Relaxed surfaces of ScZr4Se6Te2 (C2/m)

Miller indices refer to the conventional cell with roughly a = 13.3 Å, b = 7.7 Å, c = 8.0 Å, beta = 123.4°. A slab's termination, or an adsorbate's site, needn't be the most stable one. Unless it was free, the lattice is the bulk crystal's, which may come from another functional.

A (001) slab with H added as an adsorbate (1 H, 4 Sc, 24 Se, 8 Te and 16 Zr atoms), relaxed in r2SCAN with the first 27 atoms held:
53
Lattice="7.6678 0 0 -0.1462 13.1956 0 0 0 28.2302" pbc="T T F"
Sc 0.017 0.011 6.823
Te 5.442 1.297 7.538
Te 1.631 7.825 7.671
Se 1.817 1.294 7.926
Se 7.358 10.995 7.897
Se 3.587 4.486 8.028
Se 7.42 4.51 7.991
Se 5.488 7.836 8.003
Se 3.508 11.128 7.976
Zr 7.422 2.284 9.527
Zr 1.679 5.629 9.507
Zr 5.471 5.641 9.485
Zr 3.562 8.933 9.522
Zr 1.578 12.228 9.54
Zr 5.439 12.245 9.501
Zr 3.677 2.193 9.583
Zr 7.397 9.003 9.568
Se 7.466 0.12 11.075
Se 5.54 3.428 11.145
Se 3.562 6.725 11.064
Se 7.412 6.695 11.128
Se 3.66 0.116 11.204
Se 1.621 9.994 11.181
Te 1.733 3.377 11.409
Te 5.506 10 11.454
Sc 3.329 11.231 12.786
Sc 7.259 4.587 12.945
Te 5.082 5.841 14.262
Te 1.176 12.427 14.313
Se 7.077 2.489 14.505
Se 1.302 5.842 14.54
Se 3.177 9.124 14.603
Se 5.056 12.39 14.586
Se 3.27 2.496 14.654
Se 7.029 9.097 14.663
Zr 3.299 0.312 16.176
Zr 7.08 0.423 16.155
Zr 1.318 3.604 16.152
Zr 5.174 3.597 16.183
Zr 3.194 6.818 16.167
Zr 7.025 6.885 16.207
Zr 1.238 10.18 16.237
Zr 5.121 10.169 16.25
Se 7.082 4.685 17.73
Se 5.099 7.969 17.73
Se 3.169 11.305 17.731
Se 7.001 11.337 17.707
Se 1.295 1.357 17.788
Se 3.232 4.765 17.811
Te 5.256 1.352 18.148
Te 1.291 7.977 18.06
Sc 3.017 2.633 19.18
H 2.8 2.76 20.975

A (001) slab with N added as an adsorbate (1 N, 4 Sc, 24 Se, 8 Te and 16 Zr atoms), relaxed in r2SCAN with the first 27 atoms held:
53
Lattice="7.6678 0 0 -0.1462 13.1956 0 0 0 28.2302" pbc="T T F"
Sc 0.017 0.011 6.823
Te 5.442 1.297 7.538
Te 1.631 7.825 7.671
Se 1.817 1.294 7.926
Se 7.358 10.995 7.897
Se 3.587 4.486 8.028
Se 7.42 4.51 7.991
Se 5.488 7.836 8.003
Se 3.508 11.128 7.976
Zr 7.422 2.284 9.527
Zr 1.679 5.629 9.507
Zr 5.471 5.641 9.485
Zr 3.562 8.933 9.522
Zr 1.578 12.228 9.54
Zr 5.439 12.245 9.501
Zr 3.677 2.193 9.583
Zr 7.397 9.003 9.568
Se 7.466 0.12 11.075
Se 5.54 3.428 11.145
Se 3.562 6.725 11.064
Se 7.412 6.695 11.128
Se 3.66 0.116 11.204
Se 1.621 9.994 11.181
Te 1.733 3.377 11.409
Te 5.506 10 11.454
Sc 3.329 11.231 12.786
Sc 7.259 4.587 12.945
Te 5.229 5.884 14.385
Se 7.096 2.511 14.52
Se 1.285 5.813 14.519
Te 1.184 12.306 14.46
Se 3.207 9.192 14.608
Se 5.036 12.411 14.612
Se 3.298 2.497 14.675
Se 7.026 9.118 14.766
Zr 3.181 6.861 16.103
Zr 3.29 0.325 16.228
Zr 7.044 0.471 16.172
Zr 1.364 3.595 16.181
Zr 5.19 3.565 16.241
Zr 5.134 10.217 16.291
Zr 7.236 7.013 16.447
Zr 1.273 9.985 16.472
N 1.487 7.875 16.852
Se 5.003 7.987 17.726
Se 6.986 11.396 17.726
Se 1.254 1.355 17.822
Se 7.125 4.689 17.788
Se 3.237 4.878 17.803
Se 3.182 11.318 17.815
Te 5.273 1.347 18.228
Te 0.909 8.197 18.832
Sc 3.049 2.675 18.902

A (001) slab with N added as an adsorbate (1 N, 4 Sc, 24 Se, 8 Te and 16 Zr atoms), relaxed in r2SCAN with the first 27 atoms held:
53
Lattice="7.6678 0 0 -0.1462 13.1956 0 0 0 28.2302" pbc="T T F"
Sc 0.017 0.011 6.823
Te 5.442 1.297 7.538
Te 1.631 7.825 7.671
Se 1.817 1.294 7.926
Se 7.358 10.995 7.897
Se 3.587 4.486 8.028
Se 7.42 4.51 7.991
Se 5.488 7.836 8.003
Se 3.508 11.128 7.976
Zr 7.422 2.284 9.527
Zr 1.679 5.629 9.507
Zr 5.471 5.641 9.485
Zr 3.562 8.933 9.522
Zr 1.578 12.228 9.54
Zr 5.439 12.245 9.501
Zr 3.677 2.193 9.583
Zr 7.397 9.003 9.568
Se 7.466 0.12 11.075
Se 5.54 3.428 11.145
Se 3.562 6.725 11.064
Se 7.412 6.695 11.128
Se 3.66 0.116 11.204
Se 1.621 9.994 11.181
Te 1.733 3.377 11.409
Te 5.506 10 11.454
Sc 3.329 11.231 12.786
Sc 7.259 4.587 12.945
Te 0.896 12.669 13.702
Te 5.053 5.92 14.292
Se 1.22 5.884 14.609
Se 6.943 2.599 14.696
Se 3.066 9.286 14.701
Se 3.164 2.54 14.827
Se 6.975 9.243 14.781
Se 4.915 12.513 14.753
N 1.212 12.504 15.859
Zr 7.243 0.366 16.179
Zr 3.132 6.875 16.207
Zr 3.093 0.293 16.322
Zr 1.241 3.68 16.309
Zr 4.987 3.801 16.329
Zr 6.967 7.001 16.269
Zr 1.163 10.428 16.332
Zr 5.046 10.251 16.376
Se 6.969 4.826 17.84
Se 5.02 8.037 17.792
Se 3.095 4.974 17.948
Se 6.851 11.39 17.905
Se 3.17 11.33 17.96
Se 1.182 1.49 18.058
Te 1.223 8.122 18.099
Te 5.229 1.403 18.162
Sc 3.071 2.773 19.023

A (001) slab (4 Sc, 24 Se, 8 Te and 16 Zr atoms), relaxed in r2SCAN with the first 27 atoms held:
52
Lattice="7.6678 0 0 -0.1462 13.1956 0 0 0 28.2302" pbc="T T F"
Sc 0.017 0.011 6.823
Te 5.442 1.297 7.538
Te 1.631 7.825 7.671
Se 1.817 1.294 7.926
Se 7.358 10.995 7.897
Se 3.587 4.486 8.028
Se 7.42 4.51 7.991
Se 5.488 7.836 8.003
Se 3.508 11.128 7.976
Zr 7.422 2.284 9.527
Zr 1.679 5.629 9.507
Zr 5.471 5.641 9.485
Zr 3.562 8.933 9.522
Zr 1.578 12.228 9.54
Zr 5.439 12.245 9.501
Zr 3.677 2.193 9.583
Zr 7.397 9.003 9.568
Se 7.466 0.12 11.075
Se 5.54 3.428 11.145
Se 3.562 6.725 11.064
Se 7.412 6.695 11.128
Se 3.66 0.116 11.204
Se 1.621 9.994 11.181
Te 1.733 3.377 11.409
Te 5.506 10 11.454
Sc 3.329 11.231 12.786
Sc 7.259 4.587 12.945
Te 5.085 5.823 14.273
Te 1.188 12.437 14.316
Se 7.076 2.507 14.529
Se 1.299 5.824 14.548
Se 3.183 9.117 14.595
Se 5.05 12.386 14.579
Se 3.272 2.5 14.653
Se 7.031 9.086 14.66
Zr 7.062 0.421 16.141
Zr 3.311 0.337 16.203
Zr 1.348 3.591 16.189
Zr 5.144 3.584 16.228
Zr 3.197 6.803 16.161
Zr 7.028 6.882 16.21
Zr 1.253 10.181 16.212
Zr 5.126 10.176 16.237
Se 5.103 7.98 17.724
Se 3.172 11.303 17.732
Se 7.008 11.328 17.692
Se 1.248 1.329 17.799
Se 7.082 4.689 17.754
Se 3.23 4.819 17.838
Te 1.292 7.993 18.054
Te 5.299 1.329 18.181
Sc 3.054 2.6 18.902
